Relaxed point defects in Sr3PdAs2 (Pnma)

Each is one defect in a periodic cell, named by the atoms that it adds and removes. Nearby atoms may have rearranged, and its site needn't be the most stable one. Unless it was free, the lattice is the bulk crystal's, which may come from another functional.

One interstitial Cu atom (As24CuPd12Sr36, charge +1), loosely relaxed in r2SCAN+rVV10:
73
Lattice="0 0 12.0296 12.1993 0 0 0 13.5111 0" pbc="T T T"
As 9.819 1.173 0.114
As 9.843 5.653 0.133
As 9.822 10.138 0.11
Sr 4.641 5.651 0.65
Sr 4.604 1.135 0.668
Sr 4.609 10.177 0.67
Sr 0.547 1.462 1.421
Sr 0.545 9.868 1.426
Sr 0.677 5.657 1.482
Pd 7.647 1.144 1.615
Pd 7.628 5.655 1.601
Pd 7.648 10.165 1.615
Cu 1.768 12.432 1.839
As 6.302 3.394 2.281
As 6.303 7.92 2.283
As 6.338 12.412 2.294
Sr 9.602 12.406 2.341
Sr 9.514 3.432 2.398
Sr 9.512 7.884 2.386
Sr 3.482 3.392 3.705
Sr 3.482 7.914 3.707
As 0.373 12.414 3.663
As 0.239 3.432 3.777
As 0.238 7.884 3.772
Sr 3.73 12.412 4.02
Pd 1.59 1.14 4.392
Pd 1.574 5.655 4.428
Pd 1.592 10.175 4.394
Sr 6.821 1.18 4.541
Sr 6.753 5.659 4.524
Sr 6.827 10.135 4.539
Sr 10.788 1.181 5.374
Sr 10.755 5.657 5.392
Sr 10.785 10.132 5.372
As 3.747 5.657 5.945
As 3.725 1.182 6.04
As 3.727 10.133 6.036
As 8.494 3.407 6.095
As 8.496 7.907 6.1
As 8.548 12.413 6.057
Sr 1.468 3.421 6.672
Sr 1.469 7.894 6.667
Sr 1.451 12.416 6.689
Sr 5.462 3.417 7.533
Sr 5.469 7.891 7.533
Pd 10.661 3.405 7.606
Pd 10.666 7.911 7.611
Sr 5.508 12.412 7.55
Pd 10.679 12.415 7.598
As 11.977 1.151 8.295
As 11.981 5.657 8.285
As 11.981 10.164 8.298
Sr 8.76 1.153 8.367
Sr 8.748 5.657 8.365
Sr 8.762 10.163 8.37
Sr 2.7 1.208 9.585
Sr 2.677 5.655 9.647
Sr 2.703 10.108 9.582
As 5.907 1.148 9.793
As 5.905 5.654 9.777
As 5.907 10.161 9.791
Pd 4.595 12.413 10.43
Pd 4.586 3.404 10.452
Sr 11.524 3.431 10.516
Pd 4.59 7.909 10.454
Sr 11.524 7.876 10.518
Sr 11.507 12.412 10.575
Sr 7.558 3.403 11.411
Sr 7.561 7.911 11.421
Sr 7.572 12.412 11.414
As 2.338 12.415 11.691
As 2.372 3.427 11.884
As 2.377 7.891 11.889

One interstitial Cu atom (As24CuPd12Sr36, charge -1, atomic moments summing to 0.6 μB), relaxed in r2SCAN+rVV10:
73
Lattice="0 0 12.0296 12.1993 0 0 0 13.5111 0" pbc="T T T"
As 9.799 1.088 0.078
As 9.824 5.646 0.091
As 9.835 10.127 0.112
Sr 4.624 10.13 0.638
Sr 4.524 1.182 0.733
Sr 4.569 5.579 0.709
Sr 0.537 0.78 1.38
Sr 0.645 5.818 1.447
Sr 0.662 10.113 1.478
Pd 7.627 1.116 1.622
Pd 7.651 5.623 1.621
Pd 7.632 10.123 1.603
Cu 1.864 3.161 1.958
As 6.39 3.376 2.315
Sr 9.609 3.374 2.295
As 6.308 7.881 2.285
As 6.29 12.38 2.278
Sr 9.538 7.879 2.381
Sr 9.504 12.356 2.39
As 0.264 3.41 3.68
Sr 3.462 7.833 3.697
Sr 3.452 12.44 3.68
As 0.227 7.903 3.753
As 0.215 12.355 3.755
Sr 3.77 3.424 4.024
Pd 1.625 1.225 4.27
Pd 1.613 5.589 4.425
Pd 1.574 10.139 4.42
Sr 6.81 1.097 4.545
Sr 6.831 5.666 4.544
Sr 6.738 10.129 4.521
Sr 10.801 1.114 5.353
Sr 10.793 5.64 5.36
Sr 10.74 10.121 5.363
As 3.724 10.138 5.95
As 3.693 1.101 6.084
As 8.488 3.372 6.104
As 3.689 5.67 6.145
As 8.465 7.888 6.101
As 8.462 12.375 6.091
Sr 1.423 7.87 6.645
Sr 1.425 12.415 6.629
Sr 1.418 3.369 6.669
Sr 5.447 7.889 7.545
Sr 5.431 12.377 7.535
Sr 5.472 3.373 7.596
Pd 10.655 3.371 7.603
Pd 10.637 7.872 7.594
Pd 10.634 12.383 7.578
As 11.948 1.111 8.296
As 11.946 5.63 8.304
As 11.966 10.128 8.261
Sr 8.745 1.112 8.365
Sr 8.747 5.63 8.369
Sr 8.743 10.127 8.365
Sr 2.66 1.09 9.58
Sr 2.676 5.661 9.579
Sr 2.667 10.128 9.593
As 5.885 1.119 9.811
As 5.899 5.621 9.812
As 5.903 10.131 9.773
Pd 4.556 3.369 10.475
Pd 4.575 7.878 10.456
Sr 11.52 7.887 10.512
Sr 11.507 12.338 10.484
Pd 4.56 12.394 10.451
Sr 11.515 3.378 10.556
Sr 7.544 3.376 11.424
Sr 7.55 7.866 11.417
Sr 7.531 12.39 11.415
As 2.26 3.396 11.698
As 2.344 12.337 11.84
As 2.355 7.915 11.851

One interstitial Cu atom (As24CuPd12Sr36, atomic moments summing to 0.3 μB), relaxed in r2SCAN+rVV10:
73
Lattice="0 0 12.0296 12.1993 0 0 0 13.5111 0" pbc="T T T"
As 9.79 1.093 0.091
As 9.818 5.641 0.079
As 9.83 10.126 0.123
Sr 4.622 10.128 0.647
Sr 4.528 1.173 0.717
Sr 4.594 5.592 0.685
Sr 0.535 0.764 1.393
Sr 0.596 5.811 1.433
Sr 0.663 10.108 1.48
Pd 7.615 1.122 1.617
Pd 7.654 5.62 1.607
Pd 7.622 10.126 1.604
Cu 1.85 3.134 1.926
As 6.364 3.393 2.305
Sr 9.598 3.361 2.309
As 6.299 7.869 2.28
As 6.287 12.384 2.283
Sr 9.525 7.885 2.379
Sr 9.497 12.365 2.402
As 0.308 3.433 3.662
Sr 3.468 7.876 3.701
Sr 3.443 12.445 3.674
As 0.234 7.884 3.755
As 0.208 12.349 3.764
Sr 3.756 3.363 4.025
Pd 1.594 1.202 4.311
Pd 1.614 5.613 4.417
Pd 1.564 10.134 4.42
Sr 6.825 1.092 4.539
Sr 6.824 5.66 4.539
Sr 6.737 10.138 4.524
Sr 10.804 1.118 5.36
Sr 10.769 5.645 5.369
Sr 10.744 10.123 5.376
As 3.727 10.145 5.94
As 3.687 1.1 6.091
As 8.504 3.376 6.094
As 3.725 5.671 6.057
As 8.473 7.883 6.101
As 8.475 12.376 6.087
Sr 1.432 12.408 6.64
Sr 1.424 3.36 6.673
Sr 1.445 7.895 6.658
Sr 5.45 7.897 7.536
Sr 5.439 12.373 7.537
Sr 5.485 3.369 7.587
Pd 10.657 3.372 7.606
Pd 10.645 7.878 7.601
Pd 10.64 12.385 7.588
As 11.948 1.119 8.314
As 11.967 5.63 8.282
As 11.965 10.128 8.274
Sr 8.741 1.114 8.363
Sr 8.756 5.629 8.378
Sr 8.736 10.136 8.354
Sr 2.67 1.09 9.6
Sr 2.672 5.671 9.592
Sr 2.66 10.121 9.621
As 5.882 1.123 9.806
As 5.892 5.624 9.798
As 5.895 10.127 9.773
Pd 4.567 12.387 10.45
Pd 4.556 3.376 10.458
Pd 4.567 7.878 10.454
Sr 11.53 7.892 10.513
Sr 11.506 12.339 10.495
Sr 11.513 3.366 10.559
Sr 7.538 3.364 11.415
Sr 7.545 7.88 11.41
Sr 7.529 12.393 11.417
As 2.277 3.428 11.71
As 2.345 12.33 11.84
As 2.365 7.892 11.896

One interstitial Cl atom (As24ClPd12Sr36, charge -1), loosely relaxed in r2SCAN+rVV10:
73
Lattice="0 0 12.0296 12.1993 0 0 0 13.5111 0" pbc="T T T"
As 9.834 1.11 0.142
As 9.85 5.623 0.095
As 9.852 10.111 0.098
Sr 4.807 1.118 0.419
Sr 4.618 5.575 0.608
Sr 4.623 10.165 0.607
Sr 0.687 1.115 1.43
Sr 0.69 5.592 1.455
Sr 0.684 10.149 1.453
Pd 7.645 1.109 1.612
Pd 7.658 5.616 1.582
Pd 7.661 10.12 1.585
As 6.293 7.871 2.249
As 6.327 3.41 2.264
Sr 9.56 7.868 2.34
As 6.328 12.328 2.264
Sr 9.563 3.366 2.363
Sr 9.566 12.364 2.364
Cl 3.226 1.108 2.538
As 0.232 3.397 3.737
As 0.222 7.868 3.705
Sr 3.438 7.868 3.672
As 0.233 12.34 3.74
Sr 3.509 3.449 3.891
Sr 3.512 12.287 3.902
Pd 1.538 5.638 4.444
Pd 1.535 10.099 4.441
Sr 6.711 1.112 4.489
Sr 6.765 5.645 4.502
Sr 6.767 10.098 4.502
Pd 1.406 1.113 4.565
Sr 10.723 5.623 5.345
Sr 10.719 10.111 5.341
Sr 10.749 1.112 5.364
As 3.697 5.669 6.026
As 3.694 10.067 6.028
As 8.439 3.371 6.054
As 8.448 7.869 6.072
As 8.442 12.364 6.052
As 3.624 1.115 6.163
Sr 1.4 7.867 6.64
Sr 1.372 3.353 6.709
Sr 1.37 12.39 6.71
Sr 5.426 3.38 7.517
Sr 5.454 7.869 7.536
Sr 5.432 12.358 7.516
Pd 10.607 3.371 7.587
Pd 10.616 7.868 7.589
Pd 10.606 12.363 7.59
Sr 8.723 1.113 8.298
As 11.875 1.112 8.33
Sr 8.733 5.622 8.336
As 11.928 5.64 8.269
Sr 8.727 10.114 8.337
As 11.928 10.095 8.267
Sr 2.657 1.118 9.565
Sr 2.66 5.656 9.588
Sr 2.66 10.083 9.589
As 5.961 1.114 9.661
As 5.917 5.632 9.763
As 5.916 10.109 9.763
Pd 4.582 3.39 10.373
Pd 4.582 12.359 10.375
Sr 11.517 3.368 10.519
Pd 4.568 7.872 10.458
Sr 11.539 7.87 10.542
Sr 11.516 12.361 10.52
Sr 7.593 3.378 11.38
Sr 7.569 7.876 11.386
Sr 7.594 12.36 11.381
As 2.306 3.419 11.681
As 2.304 12.33 11.674
As 2.378 7.875 11.927

One interstitial Cl atom (As24ClPd12Sr36, charge +1), loosely relaxed in r2SCAN+rVV10:
73
Lattice="0 0 12.0296 12.1993 0 0 0 13.5111 0" pbc="T T T"
As 9.726 1.143 0.008
As 9.845 5.653 0.06
As 9.846 10.144 0.064
Sr 4.694 5.709 0.604
Sr 4.694 10.084 0.604
Sr 4.631 1.141 0.749
Sr 0.604 1.142 1.402
Sr 0.604 10.094 1.449
Sr 0.604 5.708 1.451
Pd 7.591 1.142 1.588
Pd 7.684 5.646 1.573
Pd 7.686 10.143 1.57
Sr 9.546 3.381 2.341
As 6.376 3.455 2.26
As 6.336 7.899 2.265
As 6.378 12.342 2.26
Sr 9.545 12.418 2.342
Sr 9.547 7.892 2.36
Sr 3.313 3.753 3.298
Sr 3.313 12.049 3.304
Cl 3.895 1.13 3.743
As 0.198 7.903 3.734
Sr 3.452 7.901 3.655
As 0.207 3.448 3.769
As 0.205 12.35 3.766
Pd 1.185 1.143 4.209
Pd 1.47 5.72 4.439
Pd 1.471 10.088 4.444
Sr 6.789 5.66 4.481
Sr 6.783 10.144 4.483
Sr 6.681 1.143 4.607
Sr 10.665 1.147 5.407
Sr 10.719 5.642 5.387
Sr 10.723 10.159 5.392
As 3.723 5.634 5.869
As 3.725 10.165 5.868
As 8.469 3.423 6.126
As 8.467 7.898 6.135
As 8.473 12.378 6.125
Sr 1.52 3.329 6.658
Sr 1.478 7.906 6.683
Sr 1.526 12.48 6.657
As 4.112 1.15 7.231
Sr 5.559 3.717 7.516
Sr 5.43 7.901 7.496
Sr 5.557 12.082 7.518
Pd 10.657 3.391 7.619
Pd 10.69 7.9 7.602
Pd 10.664 12.414 7.621
Sr 8.69 1.144 8.341
As 11.947 1.147 8.303
As 12.021 5.623 8.268
As 12.021 10.176 8.267
Sr 8.805 5.676 8.405
Sr 8.804 10.125 8.398
As 5.588 1.144 9.464
Sr 2.653 5.611 9.693
Sr 2.652 10.191 9.685
As 5.9 5.698 9.796
As 5.904 10.098 9.797
Sr 2.482 1.145 9.891
Pd 4.533 7.899 10.411
Pd 4.583 3.365 10.493
Sr 11.505 3.421 10.526
Sr 11.584 7.9 10.509
Pd 4.58 12.439 10.494
Sr 11.512 12.376 10.528
Sr 7.53 3.45 11.385
Sr 7.59 7.896 11.398
Sr 7.528 12.353 11.387
As 2.364 7.903 11.91
As 2.386 3.444 12.026
As 2.39 12.351 12.027

One interstitial Ag atom (AgAs24Pd12Sr36, charge +1), loosely relaxed in r2SCAN+rVV10:
73
Lattice="0 0 12.0296 12.1993 0 0 0 13.5111 0" pbc="T T T"
As 9.813 1.166 0.124
As 9.841 5.645 0.135
As 9.819 10.13 0.122
Sr 4.595 1.112 0.632
Sr 4.628 5.645 0.647
Sr 4.594 10.181 0.629
Sr 0.509 1.502 1.428
Sr 0.533 9.824 1.428
Sr 0.674 5.656 1.48
Pd 7.629 1.131 1.607
Pd 7.62 5.65 1.592
Pd 7.632 10.158 1.607
Ag 1.87 12.436 1.819
As 6.287 3.383 2.266
As 6.291 7.916 2.27
As 6.316 12.402 2.289
Sr 9.588 12.402 2.347
Sr 9.489 3.425 2.419
Sr 9.505 7.874 2.408
Sr 3.47 3.375 3.689
Sr 3.47 7.923 3.689
As 0.236 3.428 3.778
As 0.237 7.878 3.774
As 0.316 12.4 3.753
Sr 3.78 12.398 4.111
Pd 1.597 1.114 4.392
Pd 1.572 5.65 4.421
Pd 1.597 10.179 4.409
Sr 6.825 1.184 4.526
Sr 6.746 5.648 4.511
Sr 6.83 10.115 4.529
Sr 10.78 1.174 5.371
Sr 10.743 5.651 5.376
Sr 10.783 10.121 5.377
As 3.745 5.65 5.928
As 3.719 1.188 6.067
As 8.485 3.404 6.078
As 8.488 7.892 6.083
As 3.72 10.102 6.069
As 8.53 12.404 6.056
Sr 1.454 3.421 6.658
Sr 1.452 7.878 6.653
Sr 1.436 12.407 6.725
Sr 5.473 3.426 7.524
Sr 5.476 7.868 7.528
Sr 5.522 12.398 7.549
Pd 10.65 3.402 7.592
Pd 10.656 7.894 7.6
Pd 10.669 12.407 7.6
As 11.963 1.158 8.288
As 11.974 5.649 8.281
As 11.968 10.142 8.289
Sr 8.764 1.151 8.351
Sr 8.741 5.648 8.353
Sr 8.766 10.148 8.361
Sr 2.712 1.232 9.535
Sr 2.723 10.059 9.531
Sr 2.67 5.65 9.653
As 5.93 1.158 9.775
As 5.905 5.644 9.773
As 5.93 10.134 9.774
Pd 4.587 3.404 10.45
Pd 4.591 7.887 10.449
Pd 4.648 12.405 10.366
Sr 11.517 3.425 10.499
Sr 11.522 7.872 10.505
Sr 11.509 12.402 10.551
Sr 7.56 3.395 11.408
Sr 7.563 7.903 11.404
Sr 7.583 12.403 11.409
As 2.355 12.395 11.467
As 2.367 3.419 11.88
As 2.373 7.882 11.885

One interstitial Ag atom (AgAs24Pd12Sr36, charge -1, atomic moments summing to 0.6 μB), relaxed in r2SCAN+rVV10:
73
Lattice="0 0 12.0296 12.1993 0 0 0 13.5111 0" pbc="T T T"
As 9.807 1.184 0.079
As 9.844 5.65 0.117
As 9.835 10.135 0.092
Sr 4.547 1.079 0.702
Sr 4.625 5.654 0.658
Sr 4.564 10.237 0.691
Sr 0.533 1.494 1.403
Sr 0.633 9.963 1.448
Sr 0.675 5.672 1.476
Pd 7.64 1.153 1.625
Pd 7.641 5.66 1.603
Pd 7.656 10.159 1.619
Ag 2.059 12.6 1.96
As 6.297 3.401 2.278
As 6.317 7.913 2.277
As 6.412 12.409 2.32
Sr 9.621 12.409 2.307
Sr 9.505 3.419 2.408
Sr 9.544 7.906 2.377
Sr 3.455 3.316 3.672
As 0.23 7.889 3.749
Sr 3.46 7.977 3.667
As 0.221 3.428 3.762
As 0.202 12.377 3.759
Sr 3.879 12.365 4.157
Pd 1.649 1.027 4.321
Pd 1.589 5.651 4.4
Pd 1.638 10.23 4.423
Sr 6.837 1.19 4.547
Sr 6.73 5.66 4.516
Sr 6.857 10.101 4.543
Sr 10.806 1.146 5.362
Sr 10.754 5.661 5.371
Sr 10.796 10.141 5.366
As 3.741 5.648 5.922
As 3.705 1.187 6.122
As 8.477 3.415 6.081
As 8.478 7.887 6.099
As 8.478 12.408 6.117
As 3.705 10.094 6.162
Sr 1.439 3.386 6.63
Sr 1.438 7.907 6.632
Sr 1.416 12.414 6.699
Sr 5.45 3.419 7.538
Sr 5.464 7.873 7.547
Pd 10.642 3.403 7.582
Pd 10.646 7.898 7.602
Sr 5.509 12.405 7.618
Pd 10.652 12.408 7.61
As 11.946 1.171 8.3
As 11.975 5.656 8.269
As 11.949 10.134 8.304
Sr 8.753 1.16 8.37
Sr 8.75 5.652 8.359
Sr 8.756 10.149 8.377
Sr 2.691 1.214 9.545
Sr 2.705 10.078 9.535
Sr 2.672 5.663 9.613
As 5.918 1.169 9.806
As 5.912 5.649 9.781
As 5.929 10.141 9.807
Pd 4.613 12.416 10.421
Pd 4.577 3.406 10.459
Sr 11.526 3.438 10.488
Pd 4.59 7.9 10.468
Sr 11.541 7.894 10.52
Sr 11.521 12.409 10.539
Sr 7.545 3.398 11.42
Sr 7.558 7.921 11.417
Sr 7.561 12.412 11.425
As 2.276 12.375 11.483
As 2.35 3.452 11.842
As 2.368 7.877 11.871

One interstitial Ag atom (AgAs24Pd12Sr36, atomic moments summing to 0.3 μB), relaxed in r2SCAN+rVV10:
73
Lattice="0 0 12.0296 12.1993 0 0 0 13.5111 0" pbc="T T T"
As 9.783 1.091 0.097
As 9.823 5.64 0.092
As 9.829 10.126 0.125
Sr 4.544 1.174 0.689
Sr 4.588 5.573 0.664
Sr 4.618 10.13 0.654
Sr 0.479 0.707 1.391
Sr 0.588 5.798 1.444
Sr 0.657 10.103 1.479
Pd 7.609 1.123 1.621
Pd 7.65 5.619 1.611
Pd 7.617 10.123 1.601
Ag 2.004 3.058 1.941
As 6.358 3.396 2.307
Sr 9.592 3.362 2.319
As 6.294 7.863 2.274
As 6.279 12.387 2.28
Sr 9.523 7.885 2.379
Sr 9.48 12.354 2.415
Sr 3.465 7.864 3.693
Sr 3.433 12.468 3.664
As 0.235 3.451 3.754
As 0.233 7.878 3.752
As 0.201 12.347 3.773
Sr 3.838 3.375 4.147
Pd 1.603 1.226 4.324
Pd 1.629 5.593 4.432
Pd 1.566 10.134 4.404
Sr 6.828 1.082 4.542
Sr 6.832 5.677 4.542
Sr 6.723 10.135 4.515
Sr 10.797 1.123 5.363
Sr 10.756 5.652 5.375
Sr 10.74 10.118 5.374
As 3.727 10.148 5.922
As 3.679 1.088 6.121
As 8.483 3.376 6.1
As 3.718 5.696 6.098
As 8.468 7.893 6.1
As 8.472 12.37 6.077
Sr 1.438 7.91 6.648
Sr 1.428 12.395 6.639
Sr 1.412 3.363 6.708
Sr 5.455 7.915 7.539
Sr 5.437 12.363 7.535
Sr 5.501 3.373 7.601
Pd 10.645 3.374 7.607
Pd 10.64 7.886 7.603
Pd 10.632 12.38 7.583
As 11.935 1.106 8.307
As 11.955 5.646 8.279
As 11.962 10.127 8.276
Sr 8.739 1.111 8.364
Sr 8.755 5.634 8.38
Sr 8.735 10.137 8.358
Sr 2.694 5.719 9.533
Sr 2.676 1.067 9.563
Sr 2.657 10.12 9.631
As 5.899 1.11 9.801
As 5.913 5.642 9.796
As 5.893 10.13 9.778
Pd 4.591 3.376 10.415
Sr 11.508 3.364 10.542
Pd 4.573 7.888 10.467
Sr 11.528 7.885 10.517
Sr 11.501 12.334 10.488
Pd 4.566 12.382 10.453
Sr 7.55 3.369 11.416
Sr 7.55 7.878 11.411
Sr 7.531 12.389 11.419
As 2.28 3.455 11.523
As 2.341 12.331 11.844
As 2.365 7.889 11.907

One interstitial C atom (As24CPd12Sr36, charge +2), relaxed in r2SCAN+rVV10:
73
Lattice="0 0 12.0296 12.1993 0 0 0 13.5111 0" pbc="T T T"
As 9.825 5.581 0.182
As 9.827 10.172 0.165
Sr 4.523 1.127 0.604
Sr 4.619 5.636 0.635
Sr 4.627 10.117 0.632
C 9.263 1.164 1.365
Sr 0.57 1.139 1.477
Sr 0.683 5.631 1.49
Sr 0.682 10.135 1.496
Pd 7.58 5.635 1.637
Pd 7.593 10.144 1.625
Pd 7.402 1.129 1.846
As 6.311 3.377 2.282
As 6.339 7.892 2.287
As 6.313 12.406 2.278
Sr 9.574 7.887 2.372
Sr 9.525 3.496 2.636
Sr 9.553 12.281 2.581
Sr 3.465 3.34 3.669
As 0.263 3.381 3.741
As 0.252 7.882 3.74
Sr 3.473 7.873 3.666
As 0.266 12.384 3.737
Sr 3.469 12.389 3.685
Pd 1.553 1.14 4.407
Pd 1.566 5.637 4.418
Pd 1.57 10.142 4.424
Sr 6.758 5.665 4.583
Sr 6.779 10.105 4.581
Sr 6.739 1.116 4.723
Sr 10.78 1.121 5.357
Sr 10.792 5.681 5.418
Sr 10.788 10.09 5.41
As 3.744 5.615 5.913
As 3.745 10.12 5.928
As 3.719 1.113 5.964
As 8.507 3.4 6.061
As 8.482 7.883 6.141
As 8.51 12.368 6.075
Sr 1.459 3.381 6.662
Sr 1.476 7.879 6.658
Sr 1.457 12.389 6.664
Sr 5.426 3.392 7.537
Sr 5.453 7.877 7.539
Sr 5.429 12.361 7.545
Pd 10.672 3.382 7.585
Pd 10.686 12.378 7.594
Pd 10.657 7.878 7.651
Sr 8.763 1.122 8.337
As 11.971 1.131 8.285
As 11.993 5.654 8.29
As 11.995 10.098 8.286
Sr 8.753 5.613 8.37
Sr 8.756 10.148 8.371
Sr 2.641 1.136 9.637
Sr 2.671 5.641 9.659
Sr 2.672 10.118 9.654
As 5.908 1.119 9.791
As 5.899 5.623 9.782
As 5.9 10.137 9.785
Pd 4.575 3.374 10.443
Pd 4.542 12.386 10.45
Sr 11.629 3.484 10.481
Pd 4.575 7.885 10.462
Sr 11.629 12.263 10.481
Sr 11.538 7.875 10.57
Sr 7.561 3.377 11.429
Sr 7.577 7.881 11.392
Sr 7.544 12.377 11.399
As 9.96 1.102 11.663
As 2.371 3.39 11.915
As 2.375 7.887 11.928
As 2.361 12.377 11.918

One interstitial C atom (As24CPd12Sr36, charge +4), relaxed in r2SCAN+rVV10:
73
Lattice="0 0 12.0296 12.1993 0 0 0 13.5111 0" pbc="T T T"
As 9.835 5.613 0.126
As 9.842 10.142 0.128
As 9.799 1.117 0.178
Sr 4.805 1.138 0.702
Sr 4.681 5.671 0.671
Sr 4.683 10.099 0.684
Sr 0.604 5.686 1.516
Sr 0.607 10.08 1.523
Pd 7.648 5.631 1.611
Pd 7.657 10.124 1.61
Sr 0.428 1.109 1.691
Pd 7.669 1.123 1.665
As 6.289 3.402 2.299
As 6.322 7.881 2.287
As 6.284 12.358 2.299
Sr 9.532 3.412 2.429
Sr 9.556 7.874 2.377
Sr 9.528 12.341 2.435
As 0.281 3.418 3.713
As 0.23 7.886 3.743
Sr 3.462 7.884 3.71
As 0.275 12.341 3.728
Sr 3.5 3.36 3.812
Sr 3.501 12.406 3.813
Pd 1.551 5.635 4.42
Pd 1.562 10.13 4.427
Pd 1.537 1.129 4.497
Sr 6.769 1.125 4.543
Sr 6.766 5.661 4.54
Sr 6.762 10.104 4.541
Sr 10.744 1.135 5.357
Sr 10.731 5.658 5.369
Sr 10.736 10.107 5.38
As 3.718 1.127 5.995
As 3.697 5.655 5.993
As 3.696 10.119 6.002
As 8.492 3.391 6.104
As 8.492 12.374 6.101
As 8.476 7.874 6.19
Sr 1.39 3.426 6.64
Sr 1.416 7.886 6.638
Sr 1.393 12.344 6.649
Sr 5.473 3.415 7.45
Sr 5.443 7.876 7.506
Sr 5.474 12.335 7.451
Pd 10.626 3.405 7.621
Pd 10.628 12.379 7.613
Pd 10.635 7.885 7.65
As 11.901 1.125 8.249
As 11.939 5.611 8.331
As 11.939 10.139 8.335
Sr 8.686 1.12 8.354
Sr 8.714 5.615 8.445
Sr 8.718 10.139 8.434
Sr 2.789 1.13 9.127
Sr 2.7 5.683 9.49
Sr 2.699 10.092 9.493
As 5.858 1.126 9.793
As 5.834 5.615 9.809
As 5.833 10.151 9.816
Pd 4.625 3.374 10.374
Pd 4.608 7.881 10.428
Pd 4.625 12.39 10.377
Sr 11.496 12.474 10.543
Sr 11.491 3.296 10.553
Sr 11.528 7.878 10.586
Sr 7.599 3.382 11.443
Sr 7.595 7.884 11.414
Sr 7.595 12.381 11.451
As 2.458 2.968 11.618
As 2.454 12.807 11.603
C 2.193 1.131 11.822
As 2.39 7.886 11.887

One interstitial C atom (As24CPd12Sr36), loosely relaxed in r2SCAN+rVV10:
73
Lattice="0 0 12.0296 12.1993 0 0 0 13.5111 0" pbc="T T T"
As 9.809 1.136 0.029
As 9.831 5.648 0.047
As 9.832 10.143 0.054
Sr 4.659 5.674 0.636
Sr 4.658 10.114 0.639
Sr 4.648 1.134 0.694
Sr 0.605 1.138 1.377
Sr 0.628 5.66 1.465
Sr 0.631 10.137 1.464
Pd 7.624 1.136 1.603
Pd 7.66 5.649 1.584
Pd 7.662 10.136 1.587
As 6.337 3.41 2.263
Sr 9.528 3.373 2.314
As 6.329 7.896 2.281
Sr 9.56 7.892 2.339
As 6.333 12.38 2.275
Sr 9.525 12.411 2.32
Sr 3.394 3.441 3.431
Sr 3.398 12.345 3.456
As 0.116 3.409 3.693
As 0.226 7.896 3.734
Sr 3.465 7.897 3.674
As 0.113 12.386 3.694
Pd 1.373 1.141 4.225
Pd 1.532 5.638 4.396
Pd 1.526 10.155 4.399
Sr 6.778 5.621 4.518
Sr 6.781 10.163 4.522
Sr 6.58 1.148 4.552
C 3.244 1.147 4.745
Sr 10.644 1.143 5.373
Sr 10.735 5.624 5.373
Sr 10.732 10.157 5.369
As 3.747 5.598 5.872
As 3.745 10.188 5.88
As 8.475 7.89 6.117
As 8.453 12.386 6.15
As 8.45 3.406 6.16
As 3.99 1.134 6.487
Sr 1.501 3.315 6.567
Sr 1.474 7.893 6.646
Sr 1.502 12.476 6.573
Sr 5.44 7.891 7.502
Pd 10.673 3.386 7.6
Sr 5.533 3.5 7.604
Pd 10.689 7.897 7.588
Sr 5.534 12.28 7.609
Pd 10.672 12.402 7.598
As 12.004 1.135 8.262
As 12.024 5.625 8.255
As 12.02 10.164 8.252
Sr 8.744 1.139 8.38
Sr 8.793 5.666 8.402
Sr 8.788 10.123 8.399
Sr 2.67 1.135 9.711
Sr 2.656 5.611 9.675
Sr 2.655 10.182 9.667
As 5.894 1.135 9.825
As 5.89 5.674 9.788
As 5.891 10.113 9.789
Pd 4.535 7.895 10.425
Pd 4.56 3.391 10.5
Sr 11.542 3.4 10.507
Sr 11.559 7.893 10.511
Pd 4.559 12.395 10.5
Sr 11.546 12.384 10.51
Sr 7.55 3.395 11.387
Sr 7.577 7.896 11.388
Sr 7.549 12.395 11.396
As 2.358 7.897 11.912
As 2.38 3.404 11.992
As 2.377 12.386 11.992

One interstitial C atom (As24CPd12Sr36, charge -2), loosely relaxed in r2SCAN+rVV10:
73
Lattice="0 0 12.0296 12.1993 0 0 0 13.5111 0" pbc="T T T"
As 9.847 1.128 0.088
As 9.838 5.647 0.061
As 9.847 10.164 0.076
Sr 4.558 0.933 0.652
Sr 4.665 5.652 0.686
Sr 4.56 10.363 0.659
C 2.761 12.407 1.298
Sr 0.835 0.937 1.512
Sr 0.673 5.648 1.48
Sr 0.846 10.366 1.516
Pd 7.659 1.138 1.634
Pd 7.681 5.65 1.6
Pd 7.669 10.155 1.625
As 6.327 3.381 2.287
Sr 9.588 3.37 2.313
As 6.332 7.921 2.29
Sr 9.588 7.929 2.306
Sr 9.609 12.399 2.336
As 6.45 12.4 2.352
Sr 3.442 3.342 3.635
Sr 3.448 7.954 3.634
As 0.208 3.398 3.733
As 0.209 7.903 3.728
Sr 3.439 12.407 3.711
As 0.138 12.399 3.911
Pd 1.558 5.65 4.39
Pd 1.502 1.159 4.513
Sr 6.771 5.65 4.511
Pd 1.508 10.135 4.512
Sr 6.766 10.151 4.547
Sr 6.762 1.151 4.554
Sr 10.707 1.159 5.385
Sr 10.723 5.647 5.388
Sr 10.704 10.136 5.389
As 3.754 5.648 5.874
As 3.708 1.19 5.997
As 3.715 10.108 5.996
As 8.446 3.416 6.151
As 8.447 7.884 6.159
As 8.417 12.401 6.17
Sr 1.434 3.437 6.638
Sr 1.437 7.859 6.639
Sr 1.465 12.406 6.727
Sr 5.44 3.415 7.534
Sr 5.433 7.874 7.541
Sr 5.406 12.407 7.497
Pd 10.638 3.416 7.635
Pd 10.644 7.878 7.642
Pd 10.629 12.405 7.587
As 11.953 1.174 8.264
As 11.991 5.646 8.323
As 11.961 10.124 8.262
Sr 8.736 1.148 8.389
Sr 8.766 5.643 8.444
Sr 8.747 10.154 8.398
Sr 2.687 1.247 9.512
Sr 2.69 10.053 9.515
As 5.902 1.142 9.775
As 5.877 5.646 9.789
Sr 2.645 5.651 9.751
As 5.907 10.155 9.778
Pd 4.496 12.405 10.272
Pd 4.559 3.392 10.49
Pd 4.56 7.907 10.493
Sr 11.464 12.404 10.467
Sr 11.572 3.338 10.584
Sr 11.577 7.954 10.584
Sr 7.531 3.355 11.419
Sr 7.527 7.939 11.425
Sr 7.555 12.411 11.417
As 2.191 12.407 11.469
As 2.394 3.38 11.98
As 2.389 7.926 11.98
